Relaxed point defects in CdO2NaLi (P3m1)

Each is one defect in a periodic cell, named by the atoms that it adds and removes. Nearby atoms may have rearranged, and its site needn't be the most stable one. Unless it was free, the lattice is the bulk crystal's, which may come from another functional.

One O vacancy (Cd18Li18Na18O35, charge +2), relaxed in r2SCAN:
89
Lattice="10.0834 0 0 5.0417 8.7325 0 0 0 12.6129" pbc="T T T"
Cd 5.041 2.905 0.064
Cd 6.721 5.82 0.062
Cd 10.083 5.84 0.066
Cd 13.442 5.821 0.064
Cd 8.42 8.721 0.065
Cd 11.747 8.72 0.065
O 3.297 1.948 1.269
O 6.784 1.95 1.266
O 5.04 4.846 1.254
O 8.42 4.788 1.268
O 11.741 4.788 1.269
O 6.677 7.805 1.266
O 10.082 7.759 1.315
O 13.486 7.806 1.268
Na 5.043 0.999 2.448
Na 8.375 6.775 2.447
Na 11.792 6.777 2.449
Na 1.848 0.868 2.547
Na 8.236 0.872 2.547
Na 3.374 3.886 2.471
Na 6.709 3.885 2.472
Na 10.082 4.076 2.548
Na 5.042 6.774 2.473
Li 10.085 7.762 4.522
Li 10.085 1.94 4.646
Li 3.373 1.957 4.589
Li 6.713 1.958 4.592
Li 5.043 4.85 4.583
Li 8.382 4.852 4.589
Li 11.786 4.851 4.591
Li 6.714 7.742 4.592
Li 13.457 7.743 4.59
O 1.685 0.975 4.809
O 5.048 0.979 4.795
O 8.413 0.974 4.808
O 3.369 3.885 4.824
O 6.727 3.886 4.824
O 10.089 3.882 4.809
O 5.048 6.792 4.825
O 8.406 6.793 4.794
O 11.775 6.793 4.795
Cd 1.693 2.916 6.42
Cd 5.041 2.908 6.418
Cd 8.393 2.916 6.42
Cd 3.361 5.819 6.418
Cd 6.722 5.819 6.418
Cd 10.083 5.825 6.393
Cd 5.041 8.718 6.42
Cd 8.407 8.729 6.394
Cd 11.761 8.727 6.394
O 3.359 1.928 7.636
O 6.722 1.929 7.633
O 10.082 1.937 7.617
O 5.04 4.846 7.623
O 8.408 4.852 7.636
O 11.754 4.852 7.634
O 6.727 7.762 7.634
O 10.082 7.759 7.604
O 13.437 7.763 7.636
Na 5.043 0.949 8.728
Na 1.672 0.972 8.743
Na 8.412 0.974 8.742
Na 3.365 3.882 8.736
Na 6.716 3.882 8.736
Na 10.083 3.869 8.742
Na 5.042 6.777 8.735
Na 8.421 6.801 8.727
Na 11.747 6.8 8.727
Li 13.414 7.736 10.75
Li 3.395 1.92 10.752
Li 6.688 1.923 10.753
Li 10.085 1.941 10.786
Li 5.04 4.848 10.783
Li 8.398 4.891 10.751
Li 11.765 4.89 10.754
Li 6.754 7.736 10.752
Li 10.084 7.761 10.789
O 5.047 0.971 11.112
O 3.362 3.882 11.076
O 6.731 3.884 11.075
O 5.047 6.797 11.075
O 8.41 6.797 11.113
O 11.767 6.796 11.112
O 1.649 0.994 11.169
O 8.444 0.994 11.168
O 10.088 3.843 11.17
Cd 1.797 2.976 12.559
Cd 8.29 2.974 12.558
Cd 5.04 8.602 12.557

One O vacancy (Cd18Li18Na18O35, charge +1, atomic moments summing to 0.5 μB), relaxed in r2SCAN:
89
Lattice="10.0834 0 0 5.0417 8.7325 0 0 0 12.6129" pbc="T T T"
Cd 1.697 2.918 0.022
Cd 8.387 2.919 0.019
Cd 5.042 8.712 0.018
Cd 5.042 2.912 0.079
Cd 3.365 5.818 0.078
Cd 6.718 5.816 0.076
Cd 10.084 5.835 0.064
Cd 8.416 8.723 0.064
Cd 11.752 8.723 0.062
O 3.322 1.943 1.279
O 6.761 1.943 1.277
O 5.041 4.849 1.293
O 8.417 4.813 1.28
O 11.749 4.813 1.279
O 6.698 7.79 1.28
O 10.083 7.76 1.305
O 13.469 7.791 1.278
Na 5.044 0.982 2.441
Na 8.389 6.783 2.437
Na 11.778 6.785 2.44
Na 1.783 0.908 2.509
Na 8.3 0.909 2.509
Na 3.362 3.879 2.458
Na 6.723 3.879 2.457
Na 10.083 4 2.509
Na 5.043 6.791 2.457
Li 5.043 4.85 4.545
Li 10.084 7.76 4.518
Li 10.085 1.94 4.611
Li 3.372 1.952 4.564
Li 6.714 1.952 4.566
Li 8.388 4.853 4.564
Li 11.78 4.853 4.564
Li 6.718 7.746 4.565
Li 13.452 7.746 4.565
O 1.686 0.974 4.804
O 5.048 0.975 4.793
O 8.41 0.974 4.804
O 3.369 3.885 4.815
O 6.726 3.885 4.814
O 10.089 3.884 4.804
O 5.048 6.792 4.814
O 8.407 6.794 4.792
O 11.772 6.794 4.793
Cd 1.688 2.913 6.409
Cd 5.042 2.914 6.407
Cd 8.396 2.913 6.409
Cd 3.365 5.817 6.407
Cd 6.718 5.817 6.407
Cd 10.083 5.825 6.39
Cd 5.042 8.723 6.408
Cd 8.407 8.728 6.39
Cd 11.76 8.728 6.39
O 3.361 1.935 7.618
O 6.719 1.934 7.617
O 10.082 1.938 7.614
O 5.039 4.848 7.628
O 8.403 4.851 7.618
O 11.761 4.851 7.617
O 6.724 7.759 7.616
O 10.082 7.758 7.608
O 13.44 7.759 7.617
Na 1.682 0.968 8.74
Na 5.042 0.96 8.738
Na 8.401 0.968 8.74
Na 6.723 3.879 8.749
Na 10.084 3.882 8.74
Na 5.042 6.792 8.748
Na 8.408 6.794 8.739
Na 11.759 6.794 8.739
Na 3.36 3.879 8.75
Li 3.38 1.933 10.798
Li 6.702 1.934 10.798
Li 10.084 1.939 10.776
Li 5.04 4.848 10.815
Li 8.396 4.87 10.797
Li 11.769 4.869 10.799
Li 6.737 7.745 10.798
Li 13.431 7.745 10.797
Li 10.083 7.76 10.803
O 1.672 0.978 11.113
O 5.045 0.971 11.105
O 8.418 0.978 11.111
O 3.357 3.878 11.111
O 6.735 3.879 11.109
O 10.087 3.868 11.114
O 5.047 6.803 11.109
O 8.408 6.794 11.106
O 11.767 6.794 11.105

One Na vacancy (Cd18Li18Na17O36, charge -1), loosely relaxed in r2SCAN:
89
Lattice="10.0834 0 0 5.0417 8.7325 0 0 0 12.6129" pbc="T T T"
Cd 6.722 0.012 0.089
Cd 5.064 2.921 0.061
Cd 8.383 2.92 0.064
Cd 3.372 5.815 0.089
Cd 6.724 5.794 0.062
Cd 10.071 5.813 0.089
Cd 0.049 0.031 0.178
Cd 3.311 0.023 0.176
Cd 1.673 2.851 0.177
O 6.719 1.943 1.323
O 3.421 1.975 1.253
O 10.02 1.974 1.262
O 5.046 4.846 1.322
O 8.396 4.847 1.323
O 11.763 4.849 1.312
O 6.72 7.683 1.259
O 10.085 7.759 1.315
O 13.443 7.759 1.311
Na 5.017 0.987 2.438
Na 8.425 0.983 2.44
Na 3.365 3.852 2.437
Na 6.723 3.88 2.449
Na 10.083 3.852 2.44
Na 5.066 6.803 2.44
Na 8.379 6.806 2.44
Na 11.767 6.79 2.447
Li 3.275 1.889 4.434
Li 10.172 1.887 4.428
Li 6.722 7.863 4.432
Li 6.724 1.943 4.509
Li 5.045 4.85 4.507
Li 8.4 4.848 4.512
Li 11.765 4.829 4.528
Li 10.066 7.773 4.526
Li 13.465 7.772 4.529
O 5.038 0.979 4.787
O 8.42 0.98 4.788
O 3.367 3.874 4.787
O 6.727 3.885 4.782
O 10.09 3.874 4.79
O 5.059 6.802 4.788
O 8.4 6.801 4.79
O 11.771 6.797 4.8
O 1.685 0.973 5.001
Cd 0.016 0.009 6.422
Cd 3.344 0.007 6.42
Cd 6.722 0.001 6.37
Cd 1.678 2.889 6.422
Cd 5.018 2.896 6.354
Cd 8.427 2.894 6.354
Cd 3.364 5.817 6.37
Cd 6.722 5.847 6.355
Cd 10.081 5.817 6.372
O 6.72 1.937 7.585
O 5.04 4.848 7.586
O 8.401 4.849 7.585
O 11.764 4.855 7.607
O 10.089 7.756 7.607
O 13.436 7.754 7.602
O 3.376 1.946 7.672
O 10.065 1.946 7.677
O 6.72 7.74 7.676
Na 6.723 3.879 8.723
Na 1.682 0.969 8.796
Na 5.057 0.965 8.771
Na 8.385 0.961 8.771
Na 3.367 3.894 8.771
Na 10.079 3.896 8.771
Na 5.028 6.779 8.772
Na 8.415 6.778 8.773
Na 11.766 6.79 8.781
Li 6.724 1.932 10.826
Li 5.036 4.855 10.824
Li 8.41 4.854 10.828
Li 3.365 1.941 10.876
Li 10.079 1.941 10.87
Li 11.765 4.824 10.888
Li 6.722 7.756 10.874
Li 10.061 7.776 10.887
Li 13.469 7.775 10.891
O 1.685 0.973 11.132
O 5.065 0.977 11.1
O 8.392 0.977 11.099
O 3.378 3.898 11.101
O 6.727 3.884 11.089
O 10.078 3.897 11.1
O 5.042 6.778 11.101
O 8.415 6.778 11.1
O 11.77 6.796 11.127

One Li vacancy (Cd18Li17Na18O36, charge -1), relaxed in r2SCAN:
89
Lattice="10.0834 0 0 5.0417 8.7325 0 0 0 12.6129" pbc="T T T"
Cd 3.332 0.015 0.106
Cd 6.744 0.014 0.106
Cd 1.684 2.914 0.093
Cd 5.038 2.895 0.093
Cd 8.392 2.914 0.093
Cd 6.732 5.828 0.092
Cd 10.08 5.792 0.106
Cd 13.428 5.828 0.093
Cd 5.038 8.723 0.093
O 10.079 1.938 1.245
O 3.346 1.938 1.334
O 6.728 1.938 1.333
O 5.037 4.849 1.286
O 8.404 4.841 1.333
O 11.753 4.841 1.334
O 6.714 7.768 1.333
O 10.079 7.761 1.268
O 13.443 7.769 1.334
Na 5.04 0.952 2.462
Na 3.368 3.886 2.464
Na 6.712 3.886 2.465
Na 5.04 6.781 2.465
Na 8.417 6.801 2.463
Na 11.745 6.801 2.464
Na 1.601 1.015 2.562
Na 8.478 1.014 2.563
Na 10.082 3.792 2.563
Li 3.404 1.928 4.539
Li 6.678 1.93 4.539
Li 8.388 4.895 4.54
Li 11.774 4.896 4.54
Li 6.751 7.73 4.54
Li 13.412 7.732 4.54
Li 5.041 4.852 4.552
Li 10.082 7.763 4.56
O 5.045 0.979 4.786
O 3.37 3.888 4.788
O 6.719 3.89 4.788
O 5.045 6.789 4.788
O 8.405 6.796 4.788
O 11.77 6.795 4.787
O 1.832 0.887 4.869
O 8.26 0.89 4.871
O 10.085 4.058 4.869
Cd 10.081 0.089 6.263
Cd 8.478 2.866 6.262
Cd 11.683 2.865 6.26
Cd 3.352 0.002 6.399
Cd 6.727 0.004 6.398
Cd 5.038 2.903 6.409
Cd 6.724 5.823 6.411
Cd 10.08 5.815 6.399
Cd 13.436 5.824 6.409
O 10.078 1.938 7.614
O 3.347 1.953 7.61
O 6.726 1.952 7.611
O 5.036 4.849 7.624
O 8.391 4.833 7.611
O 11.767 4.833 7.609
O 6.7 7.761 7.612
O 10.08 7.761 7.616
O 13.455 7.76 7.611
Na 1.663 0.979 8.72
Na 5.039 0.973 8.743
Na 8.413 0.977 8.719
Na 3.341 3.872 8.732
Na 6.735 3.867 8.732
Na 10.082 3.864 8.72
Na 5.034 6.811 8.732
Na 8.398 6.79 8.743
Na 11.764 6.789 8.743
Li 3.355 1.94 10.814
Li 6.723 1.939 10.815
Li 10.081 1.94 10.836
Li 8.403 4.849 10.814
Li 11.759 4.849 10.815
Li 5.039 4.851 10.829
Li 6.719 7.766 10.813
Li 13.442 7.766 10.814
Li 10.081 7.763 10.874
O 1.689 0.971 11.099
O 5.044 0.986 11.116
O 8.398 0.971 11.099
O 3.359 3.883 11.115
O 6.729 3.883 11.114
O 10.086 3.893 11.099
O 5.044 6.801 11.114
O 8.397 6.792 11.116
O 11.775 6.791 11.116

One Cd vacancy (Cd17Li18Na18O36, charge -2), relaxed in r2SCAN:
89
Lattice="10.0834 0 0 5.0417 8.7325 0 0 0 12.6129" pbc="T T T"
Cd 6.76 0 0.091
Cd 5.046 2.911 0.106
Cd 8.427 2.869 0.096
Cd 11.734 2.874 0.096
Cd 10.084 5.823 0.068
Cd 3.38 5.853 0.091
Cd 6.697 5.871 0.101
Cd 8.351 8.725 0.1
O 3.366 1.944 1.332
O 6.715 1.941 1.345
O 5.039 4.844 1.343
O 8.394 4.847 1.282
O 11.765 4.847 1.294
O 10.08 7.766 1.291
O 10.082 2.078 1.38
O 6.846 7.689 1.398
O 13.323 7.691 1.355
Na 1.589 0.92 2.301
Na 8.498 0.905 2.296
Na 5.031 6.904 2.3
Na 5.039 0.941 2.423
Na 3.336 3.893 2.423
Na 6.748 3.897 2.424
Na 10.079 3.958 2.446
Na 11.703 6.758 2.44
Na 8.476 6.746 2.453
Li 3.338 1.926 4.442
Li 6.747 1.923 4.432
Li 10.082 1.956 4.405
Li 5.041 4.88 4.434
Li 6.736 7.753 4.401
Li 13.432 7.754 4.422
Li 8.408 4.853 4.537
Li 11.758 4.855 4.525
Li 10.084 7.754 4.528
O 8.411 0.972 4.748
O 5.047 6.8 4.749
O 1.682 0.972 4.751
O 5.047 0.968 4.783
O 3.362 3.888 4.783
O 6.731 3.886 4.785
O 10.088 3.903 4.811
O 8.423 6.786 4.814
O 11.755 6.787 4.807
Cd 5.043 2.909 6.341
Cd 5.043 8.732 6.31
Cd 8.405 2.902 6.372
Cd 11.757 2.906 6.371
Cd 3.361 5.822 6.37
Cd 6.717 5.827 6.371
Cd 10.083 5.82 6.45
Cd 8.395 8.727 6.371
Cd 11.767 8.731 6.371
O 13.452 7.765 7.546
O 3.361 1.939 7.573
O 6.717 1.938 7.58
O 10.08 1.925 7.553
O 5.039 4.844 7.578
O 8.395 4.845 7.623
O 11.766 4.845 7.629
O 6.708 7.765 7.556
O 10.081 7.766 7.628
Na 1.673 0.967 8.765
Na 5.039 0.976 8.76
Na 8.411 0.96 8.77
Na 10.081 3.812 8.827
Na 3.365 3.875 8.761
Na 6.718 3.878 8.76
Na 5.037 6.8 8.767
Na 8.344 6.824 8.824
Na 11.825 6.827 8.825
Li 6.698 1.957 10.843
Li 5.045 4.821 10.844
Li 3.389 1.956 10.854
Li 8.384 4.844 10.901
Li 11.78 4.843 10.889
Li 10.082 7.782 10.891
O 1.787 1.029 11.052
O 5.048 0.989 11.102
O 8.307 1.035 11.053
O 3.379 3.878 11.103
O 6.712 3.875 11.103
O 10.09 3.892 11.142
O 5.052 6.676 11.051
O 8.407 6.8 11.141
O 11.77 6.798 11.139
Li 6.477 7.905 11.132
Li 10.087 1.632 11.155
Li 13.703 7.909 11.17

One Cd vacancy (Cd17Li18Na18O36, charge -1, atomic moments summing to 0.9 μB), relaxed in r2SCAN:
89
Lattice="10.0834 0 0 5.0417 8.7325 0 0 0 12.6129" pbc="T T T"
Cd 1.689 2.898 0.047
Cd 3.333 0.017 0.055
Cd 6.752 0.02 0.053
Cd 5.046 2.911 0.098
Cd 8.398 2.91 0.054
Cd 3.387 5.836 0.058
Cd 6.713 5.834 0.068
Cd 10.072 5.812 0.057
O 3.368 1.946 1.319
O 6.725 1.941 1.321
O 10.095 2.069 1.278
O 5.042 4.854 1.319
O 8.402 4.854 1.301
O 11.778 4.853 1.287
O 6.847 7.708 1.327
O 13.33 7.7 1.347
O 10.09 7.778 1.274
Na 1.594 0.933 2.306
Na 8.502 0.946 2.311
Na 5.06 6.889 2.322
Na 5.043 0.957 2.436
Na 3.351 3.89 2.437
Na 6.745 3.895 2.431
Na 10.083 3.93 2.456
Na 8.459 6.76 2.469
Na 11.703 6.758 2.479
Li 3.338 1.927 4.465
Li 6.75 1.926 4.461
Li 10.087 1.954 4.482
Li 5.042 4.881 4.469
Li 8.413 4.857 4.542
Li 11.755 4.855 4.549
Li 6.737 7.761 4.466
Li 13.436 7.759 4.461
Li 10.083 7.756 4.564
O 1.683 0.975 4.744
O 8.417 0.974 4.738
O 5.05 6.805 4.74
O 5.048 0.972 4.792
O 3.362 3.889 4.793
O 6.733 3.888 4.791
O 10.09 3.901 4.81
O 8.422 6.79 4.815
O 11.758 6.79 4.814
Cd 5.039 8.728 6.323
Cd 3.355 0.002 6.387
Cd 6.725 0.002 6.383
Cd 1.683 2.908 6.386
Cd 5.042 2.906 6.355
Cd 8.397 2.91 6.381
Cd 6.722 5.82 6.379
Cd 13.442 5.821 6.38
Cd 10.079 5.816 6.46
O 10.08 1.924 7.546
O 3.359 1.938 7.601
O 6.719 1.937 7.596
O 5.037 4.845 7.585
O 8.398 4.846 7.642
O 11.762 4.847 7.641
O 6.706 7.766 7.555
O 10.081 7.763 7.634
O 13.453 7.765 7.555
Na 3.364 3.88 8.75
Na 6.715 3.879 8.745
Na 1.656 0.962 8.775
Na 5.042 0.969 8.75
Na 8.424 0.966 8.772
Na 10.083 3.795 8.823
Na 5.043 6.798 8.759
Na 8.338 6.831 8.814
Na 11.822 6.828 8.813
Li 3.392 1.954 10.804
Li 6.689 1.955 10.806
Li 5.042 4.812 10.814
Li 8.391 4.855 10.837
Li 11.761 4.861 10.843
Li 10.082 7.76 10.857
O 1.794 1.02 11.071
O 5.037 0.976 11.109
O 8.283 1.012 11.069
O 3.36 3.873 11.107
O 6.711 3.871 11.098
O 5.031 6.663 11.062
O 8.403 6.795 11.147
Li 13.669 7.884 11.111
O 10.083 3.905 11.15
O 11.769 6.797 11.152
Li 6.458 7.897 11.157
Li 10.076 1.562 11.255

One interstitial O atom (Cd18Li18Na18O37, charge -2), relaxed in r2SCAN:
91
Lattice="10.0834 0 0 5.0417 8.7325 0 0 0 12.6129" pbc="T T T"
Cd 0.001 0.001 0.006
Cd 3.396 0.018 0.038
Cd 6.681 0.02 0.034
Cd 1.713 2.932 0.039
Cd 8.364 2.934 0.038
Cd 3.357 5.775 0.033
Cd 6.723 5.776 0.035
Cd 5.039 2.908 0.104
Cd 10.081 5.821 0.126
O 10.078 2.003 1.069
O 6.774 7.726 1.067
O 13.386 7.727 1.056
O 3.359 1.939 1.309
O 6.713 1.94 1.308
O 5.037 4.842 1.306
O 8.396 4.847 1.324
O 11.766 4.848 1.325
O 10.081 7.766 1.325
Na 1.593 0.918 2.333
Na 8.476 0.92 2.319
Na 5.036 6.88 2.316
Na 5.038 0.977 2.477
Na 10.083 3.808 2.472
Na 3.365 3.877 2.477
Na 6.715 3.878 2.476
Na 8.339 6.829 2.47
Na 11.832 6.831 2.467
O 15.107 8.718 3.415
Li 10.077 1.481 4.473
Li 6.324 7.981 4.473
Li 13.804 7.968 4.478
Li 3.388 1.959 4.611
Li 6.701 1.959 4.615
Li 5.045 4.827 4.618
Li 8.38 4.842 4.552
Li 11.796 4.851 4.55
Li 10.096 7.792 4.551
O 5.048 0.996 4.81
O 3.383 3.88 4.811
O 6.716 3.881 4.809
O 10.095 3.92 4.821
O 8.433 6.791 4.819
O 11.78 6.805 4.813
O 1.802 1.045 5.15
O 8.286 1.051 5.178
O 5.05 6.654 5.186
Cd 10.084 5.824 6.319
Cd 8.431 2.908 6.445
Cd 11.728 2.902 6.43
Cd 6.732 5.848 6.448
Cd 13.438 5.849 6.448
Cd 8.375 8.708 6.428
Cd 11.787 8.714 6.444
Cd 5.042 2.911 6.497
Cd 15.119 8.728 6.623
O 8.41 4.855 7.611
O 11.753 4.854 7.603
O 10.081 7.752 7.6
O 3.379 1.951 7.73
O 6.695 1.952 7.75
O 10.081 1.958 7.789
O 5.038 4.821 7.753
O 6.737 7.752 7.792
O 13.425 7.751 7.799
Na 10.085 3.93 8.75
Na 8.447 6.769 8.748
Na 11.717 6.766 8.746
Na 5.036 0.931 8.777
Na 1.709 0.987 8.796
Na 8.375 0.988 8.807
Na 3.325 3.896 8.778
Na 6.754 3.899 8.781
Na 5.042 6.76 8.807
Li 3.373 1.948 10.766
Li 6.705 1.948 10.759
Li 10.082 1.975 10.795
Li 5.04 4.833 10.757
Li 8.436 4.871 10.807
Li 11.727 4.872 10.808
Li 6.751 7.744 10.793
Li 10.082 7.721 10.809
Li 13.413 7.745 10.794
O 1.715 0.992 11.073
O 5.044 0.968 11.106
O 8.375 0.995 11.076
O 3.359 3.886 11.105
O 6.73 3.887 11.105
O 10.086 3.93 11.054
O 5.047 6.758 11.075
O 8.445 6.773 11.053
O 11.728 6.773 11.05

One interstitial O atom (Cd18Li18Na18O37, charge -1, atomic moments summing to 0.8 μB), loosely relaxed in r2SCAN:
91
Lattice="10.0834 0 0 5.0417 8.7325 0 0 0 12.6129" pbc="T T T"
Cd 3.366 0.002 0.067
Cd 6.697 0.007 0.056
Cd 1.686 2.917 0.067
Cd 5.031 2.906 0.095
Cd 8.387 2.92 0.066
Cd 3.354 5.796 0.055
Cd 6.72 5.807 0.066
Cd 10.078 5.819 0.113
Cd 15.122 8.731 0.055
O 10.074 1.972 1.186
O 6.743 7.74 1.192
O 13.402 7.738 1.153
O 3.356 1.936 1.301
O 6.706 1.941 1.296
O 5.034 4.838 1.295
O 8.394 4.847 1.317
O 11.761 4.846 1.315
O 10.076 7.763 1.313
Na 1.663 0.962 2.4
Na 8.395 0.959 2.381
Na 5.026 6.791 2.382
Na 11.794 6.811 2.442
Na 5.033 0.977 2.465
Na 10.082 3.848 2.47
Na 3.362 3.87 2.464
Na 6.71 3.876 2.464
Na 8.373 6.808 2.471
O 15.099 8.72 3.405
Li 10.094 1.659 4.465
Li 8.389 4.845 4.548
Li 11.794 4.851 4.546
Li 10.096 7.788 4.546
Li 6.479 7.911 4.464
Li 13.636 7.87 4.473
Li 3.401 1.964 4.597
Li 6.703 1.962 4.6
Li 5.051 4.823 4.604
O 5.06 0.991 4.808
O 3.386 3.888 4.807
O 6.728 3.884 4.806
O 10.097 3.889 4.809
O 8.411 6.806 4.809
O 11.803 6.818 4.791
O 1.784 1.033 5.049
O 8.34 1.019 5.07
O 5.049 6.709 5.074
Cd 10.085 5.822 6.343
Cd 8.433 2.905 6.424
Cd 11.744 2.899 6.419
Cd 13.446 5.843 6.429
Cd 6.73 5.85 6.427
Cd 8.379 8.72 6.418
Cd 11.786 8.72 6.425
Cd 5.042 2.912 6.465
Cd 15.121 8.729 6.576
O 8.41 4.856 7.607
O 11.754 4.856 7.601
O 10.082 7.751 7.598
O 3.374 1.946 7.688
O 6.712 1.946 7.682
O 10.082 1.949 7.743
O 5.043 4.836 7.688
O 6.73 7.756 7.746
O 13.429 7.753 7.748
Na 5.044 0.942 8.766
Na 1.709 0.987 8.791
Na 8.374 0.985 8.795
Na 3.338 3.895 8.769
Na 6.747 3.894 8.77
Na 10.084 3.914 8.76
Na 5.04 6.76 8.795
Na 8.434 6.777 8.761
Na 11.73 6.774 8.762
Li 3.368 1.945 10.799
Li 6.712 1.949 10.8
Li 10.079 1.959 10.8
Li 5.043 4.839 10.799
Li 8.419 4.862 10.829
Li 11.739 4.861 10.829
Li 10.078 7.738 10.831
Li 6.734 7.752 10.796
Li 13.424 7.752 10.805
O 1.698 0.983 11.097
O 5.044 0.969 11.107
O 8.389 0.987 11.095
O 3.359 3.887 11.107
O 6.731 3.888 11.11
O 10.084 3.909 11.085
O 5.048 6.776 11.094
O 8.423 6.784 11.086
O 11.74 6.78 11.08

One interstitial Na atom (Cd18Li18Na19O36, charge +1), loosely relaxed in r2SCAN:
91
Lattice="10.0834 0 0 5.0417 8.7325 0 0 0 12.6129" pbc="T T T"
Cd 8.431 2.917 0.06
Cd 11.736 2.919 0.057
Cd 6.742 5.842 0.058
Cd 10.084 5.82 0.091
Cd 13.424 5.84 0.061
Cd 5.04 8.731 0.095
Cd 8.397 8.705 0.056
Cd 11.771 8.707 0.058
O 3.398 1.963 1.161
O 6.681 1.963 1.163
O 5.044 4.803 1.164
O 8.397 4.848 1.307
O 11.765 4.845 1.307
O 10.082 7.765 1.309
O 10.085 1.885 1.441
O 6.677 7.788 1.435
O 13.486 7.786 1.434
Na 5.041 1.01 2.395
Na 1.917 1.1 2.397
Na 8.169 1.103 2.395
Na 3.396 3.864 2.396
Na 6.692 3.862 2.399
Na 5.045 6.523 2.394
Na 10.082 3.889 2.462
Na 8.409 6.788 2.462
Na 11.759 6.786 2.461
Na 0.001 0.001 3.163
Li 8.41 4.854 4.509
Li 11.758 4.855 4.508
Li 10.082 7.756 4.508
Li 3.335 1.925 4.583
Li 6.748 1.926 4.582
Li 10.081 2.053 4.558
Li 5.039 4.882 4.582
Li 6.819 7.705 4.559
Li 13.349 7.705 4.559
O 1.632 0.945 4.676
O 8.46 0.942 4.676
O 5.047 6.859 4.675
O 5.047 0.967 4.783
O 3.357 3.889 4.784
O 6.734 3.891 4.784
O 10.088 3.918 4.839
O 8.436 6.778 4.839
O 11.737 6.78 4.841
Cd 0 0 6.347
Cd 5.04 2.912 6.352
Cd 8.406 2.946 6.401
Cd 11.755 2.945 6.402
Cd 6.755 5.805 6.403
Cd 10.082 5.821 6.421
Cd 13.409 5.805 6.401
Cd 8.429 8.707 6.402
Cd 11.733 8.708 6.403
O 3.352 1.935 7.556
O 6.722 1.934 7.556
O 10.081 1.935 7.57
O 5.04 4.854 7.557
O 6.717 7.759 7.568
O 13.444 7.761 7.566
O 8.407 4.853 7.664
O 11.755 4.851 7.666
O 10.081 7.753 7.665
Na 1.678 0.966 8.726
Na 5.039 0.999 8.741
Na 8.401 0.967 8.726
Na 3.386 3.865 8.74
Na 6.698 3.866 8.74
Na 5.039 6.792 8.726
Na 10.082 3.853 8.785
Na 8.379 6.805 8.784
Na 11.788 6.806 8.783
Li 3.337 1.926 10.836
Li 6.749 1.926 10.837
Li 10.085 1.909 10.814
Li 8.397 4.847 10.802
Li 11.772 4.847 10.802
Li 5.042 4.883 10.834
Li 6.696 7.779 10.815
Li 10.084 7.771 10.801
Li 13.471 7.778 10.816
O 5.049 0.959 11.045
O 3.354 3.895 11.045
O 6.741 3.895 11.046
O 1.666 0.964 11.108
O 8.429 0.963 11.108
O 10.089 3.867 11.141
O 5.047 6.82 11.108
O 8.393 6.806 11.14
O 11.785 6.806 11.139
Cd 5.044 2.911 12.541

One interstitial Li atom (Cd18Li19Na18O36, charge +1), relaxed in r2SCAN:
91
Lattice="10.0834 0 0 5.0417 8.7325 0 0 0 12.6129" pbc="T T T"
Cd 8.402 2.933 0.031
Cd 3.36 0.023 0.063
Cd 5.03 2.943 0.065
Cd 11.771 2.941 0.064
Cd 6.704 5.824 0.063
Cd 10.097 5.827 0.062
Cd 13.444 5.842 0.094
Cd 11.787 8.728 0.063
Cd 15.098 8.729 0.063
O 6.74 1.966 1.236
O 10.059 1.967 1.24
O 3.357 1.947 1.31
O 8.4 4.848 1.258
O 5.042 4.862 1.319
O 11.756 4.864 1.315
O 6.72 7.78 1.279
O 10.079 7.782 1.284
O 13.441 7.775 1.341
Na 1.602 1.018 2.331
Na 5.117 1.023 2.331
Na 8.402 6.75 2.325
Na 8.401 1.016 2.423
Na 3.355 3.895 2.429
Na 6.741 3.885 2.422
Na 10.062 3.888 2.423
Na 5.063 6.809 2.431
Na 11.741 6.808 2.431
Li 3.366 0.026 4.014
Li 6.647 1.909 4.535
Li 10.155 1.908 4.532
Li 3.357 2.128 4.533
Li 5.023 4.877 4.5
Li 11.781 4.877 4.504
Li 8.4 4.956 4.51
Li 13.444 7.755 4.481
O 1.811 0.919 4.635
O 4.919 0.921 4.636
O 8.407 6.962 4.631
Li 6.585 7.698 4.571
Li 10.223 7.693 4.568
O 8.407 0.965 4.804
O 6.709 3.915 4.804
O 10.103 3.914 4.804
O 3.363 3.945 4.852
O 5.005 6.789 4.857
O 11.808 6.789 4.856
Cd 8.401 2.928 6.313
Cd 5.034 2.971 6.42
Cd 11.765 2.972 6.42
Cd 6.676 5.796 6.423
Cd 10.122 5.796 6.423
Cd 13.443 5.836 6.448
Cd 11.817 8.711 6.423
Cd 15.066 8.712 6.424
Cd 3.359 0.015 6.489
O 6.712 1.944 7.531
O 10.086 1.945 7.534
O 3.357 1.962 7.597
O 8.399 4.865 7.554
O 6.706 7.762 7.578
O 10.092 7.761 7.58
O 5.035 4.859 7.678
O 11.763 4.86 7.676
O 13.441 7.767 7.7
Na 1.655 0.987 8.748
Na 5.066 0.986 8.749
Na 8.402 1.029 8.75
Na 3.359 3.882 8.796
Na 6.749 3.866 8.757
Na 10.055 3.868 8.758
Na 5.063 6.806 8.795
Na 8.401 6.788 8.755
Na 11.742 6.805 8.795
Li 3.361 1.942 10.826
Li 5.038 4.865 10.807
Li 8.402 4.879 10.839
Li 11.766 4.866 10.811
Li 10.073 7.781 10.848
Li 13.444 7.769 10.783
Li 6.71 1.947 10.863
Li 10.095 1.946 10.86
Li 6.731 7.78 10.851
O 1.691 0.988 11.084
O 5.04 0.987 11.084
O 8.408 0.98 11.075
O 3.365 3.895 11.123
O 6.725 3.903 11.077
O 10.089 3.902 11.078
O 5.045 6.81 11.12
O 8.408 6.811 11.084
O 11.769 6.811 11.121
